Relaxed structures from a DFT study of the aqueous equilibrium [CeF5(H2O)]²⁻ + F⁻ ⇌ [CeF6]³⁻ + H2O

They can include metastable forms and fragments. Learned potentials proposed many of the starting structures.

A dissolved species (1 Ce and 6 F atoms, charge -3, doublet), relaxed in B3LYP-D4 in a continuum of water:
7
pbc="F F F"
Ce 0 0 -0.001
F 0.433 -0.691 -2.189
F -0.433 0.691 2.187
F -1.99 1 -0.702
F 1.989 -0.999 0.704
F -1.143 -1.997 0.402
F 1.144 1.997 -0.401

A dissolved species with 12 outer waters (1 Ce, 6 F, 24 H and 12 O atoms, charge -3, doublet), relaxed in B3LYP-D4 in a continuum of water:
43
pbc="F F F"
Ce 0.132 -0.639 -0.29
F 0.658 -1.647 -2.353
F -0.296 0.521 1.73
F -1.921 0.051 -1.198
F 2.078 -1.485 0.725
F -0.974 -2.555 0.377
F 1.265 1.27 -1.088
O -0.996 -3.089 2.962
H -1.035 -2.928 1.985
H -1.216 -2.214 3.354
O 1.812 -2.88 3.007
H 1.945 -2.37 2.175
H 0.837 -3 3.055
O -1.466 -0.479 3.866
H -0.888 -0.281 4.619
H -1.013 -0.071 3.084
O 4.229 -1.59 -0.835
H 3.868 -1.998 -1.655
H 3.459 -1.584 -0.214
O -3.78 0.157 0.77
H -3.777 1.129 0.91
H -3.12 0.038 0.051
O -0.938 -1.395 -4.456
H -0.437 -1.745 -5.207
H -0.332 -1.496 -3.682
O -2.383 2.637 -1.692
H -2.227 1.669 -1.573
H -1.524 3.044 -1.428
O 0.046 3.592 -0.697
H -0.231 3.525 0.243
H 0.551 2.756 -0.856
O -3.51 2.988 0.844
H -3.216 2.939 -0.097
H -2.662 3.073 1.333
O 2.975 -2.612 -3.12
H 3.25 -2.109 -3.901
H 2.086 -2.243 -2.877
O -0.916 3.049 1.887
H -0.654 2.089 1.89
H -0.586 3.42 2.719
O 3.892 1.098 -1.604
H 4.086 0.17 -1.34
H 2.927 1.195 -1.425

A dissolved species with 12 outer waters (1 Ce, 6 F, 24 H and 12 O atoms, charge -3, doublet), relaxed in B3LYP-D4 in a continuum of water:
43
pbc="F F F"
Ce -0.154 0.489 -0.364
F 0.237 -0.97 -2.171
F -0.687 1.781 1.527
F -2.131 1.339 -1.309
F 1.928 -0.081 0.572
F -1.173 -1.362 0.679
F 0.976 2.257 -1.419
O 0.64 4.001 0.652
H 0.861 3.525 -0.178
H 0.124 3.318 1.133
O -3.356 -2.173 -0.603
H -2.553 -1.934 -0.078
H -3.867 -1.332 -0.629
O -4.5 0.385 -0.629
H -5.075 0.53 -1.395
H -3.636 0.8 -0.88
O -0.655 -1.664 3.273
H -0.728 -0.741 3.615
H -0.894 -1.586 2.318
O 2.093 -1.314 2.912
H 2.076 -0.874 2.027
H 1.148 -1.552 3.069
O 3.481 1.95 -2.318
H 3.722 1.079 -1.93
H 2.557 2.094 -2.005
O -2.795 0.459 -3.787
H -2.587 -0.491 -3.646
H -2.551 0.863 -2.925
O -2.009 -2.147 -3.046
H -2.534 -2.215 -2.213
H -1.146 -1.775 -2.747
O 3.929 -0.561 -1.122
H 3.22 -0.41 -0.452
H 3.496 -1.13 -1.799
O -0.616 1.02 4.057
H 0.337 1.044 4.299
H -0.645 1.351 3.124
O 2.153 0.865 4.551
H 2.383 0.577 5.447
H 2.215 0.046 3.992
O 2.475 -2.058 -2.985
H 2.637 -1.75 -3.889
H 1.605 -1.653 -2.727

A dissolved species with 12 outer waters (1 Ce, 6 F, 28 H and 14 O atoms, charge -3, doublet), relaxed in B3LYP-D4 in a continuum of water:
49
pbc="F F F"
Ce 1.01 -0.234 0.196
F 1.527 -0.681 -2.053
F -0.154 0.043 2.223
F -0.42 1.447 -0.675
F 2.631 -1.714 1.019
F -0.398 -2.133 -0.019
F 2.648 1.366 0.449
O -2.47 -1.774 -1.603
H -1.695 -1.943 -1.008
H -2.736 -0.854 -1.38
O -2.842 -0.192 1.878
H -1.869 -0.173 2.029
H -2.957 0.263 1.016
O -0.656 -0.88 -3.582
H 0.163 -0.805 -3.035
H -1.327 -1.247 -2.963
O -0.608 3.645 0.837
H -0.579 2.855 0.246
H -0.703 3.26 1.739
O 2.376 -3.176 -2.438
H 2.057 -2.25 -2.31
H 1.871 -3.504 -3.196
O -1.445 1.705 -4.068
H -1.166 0.768 -3.909
H -1.774 1.711 -4.978
O 5.202 -1.197 1.328
H 5.592 -2.013 1.674
H 4.241 -1.406 1.215
O -3.998 -2.509 0.783
H -3.582 -1.762 1.271
H -3.602 -2.429 -0.107
O -0.857 -3.596 2.113
H -0.726 -3.069 1.282
H -1.107 -4.481 1.812
O 2.154 3.933 0.771
H 2.386 2.976 0.654
H 1.168 3.928 0.814
O -0.688 2.378 3.314
H -1.584 2.303 3.675
H -0.484 1.478 2.949
O 2.888 5.303 -1.469
H 2.631 4.811 -0.647
H 3.46 6.02 -1.157
O -2.936 0.828 -0.734
H -3.472 1.525 -1.14
H -1.992 1.141 -0.776
O 1.81 -3.376 2.969
H 2.143 -2.773 2.265
H 0.868 -3.516 2.728

A dissolved species with 12 outer waters (1 Ce, 6 F, 28 H and 14 O atoms, charge -3, doublet), relaxed in B3LYP-D4 in a continuum of water:
49
pbc="F F F"
Ce 0.644 0.019 0.146
F 0.32 -0.437 -2.17
F 0.831 0.343 2.493
F -1.514 0.96 0.183
F 2.832 -0.831 0.144
F -0.265 -2.18 0.598
F 1.548 2.083 -0.213
O -1.741 -2.196 -1.659
H -1.327 -2.347 -0.779
H -1.111 -1.561 -2.059
O -1.808 1.032 2.837
H -0.861 0.802 2.95
H -1.877 1.082 1.854
O -1.97 2.853 -1.629
H -1.853 2.169 -0.926
H -1.134 3.375 -1.597
O -4.087 -0.816 -1.244
H -4.783 -1.369 -1.626
H -3.252 -1.324 -1.398
O -1.253 -3.07 2.899
H -1.989 -2.451 3.113
H -0.925 -2.769 2.017
O -3.241 -1.196 3.467
H -2.736 -0.362 3.276
H -3.443 -1.155 4.414
O 4.979 0.549 -0.533
H 4.19 0.008 -0.28
H 5.692 -0.095 -0.654
O 1.704 -2.684 -2.868
H 1.214 -1.852 -2.691
H 1.854 -3.049 -1.969
O 0.551 4.071 -1.641
H 0.77 3.833 -2.57
H 0.966 3.354 -1.099
O 1.003 3.131 -4.256
H 0.699 3.722 -4.961
H 0.281 2.456 -4.155
O -0.965 1.318 -3.721
H -1.426 1.854 -3.032
H -0.479 0.638 -3.195
O 0.879 -1.775 4.185
H 0.916 -0.988 3.599
H 0.135 -2.299 3.81
O 2.065 -3.407 -0.135
H 1.155 -3.176 0.155
H 2.533 -2.551 -0.006
O 2.291 2.368 3.429
H 2.241 2.308 4.393
H 1.748 1.612 3.103
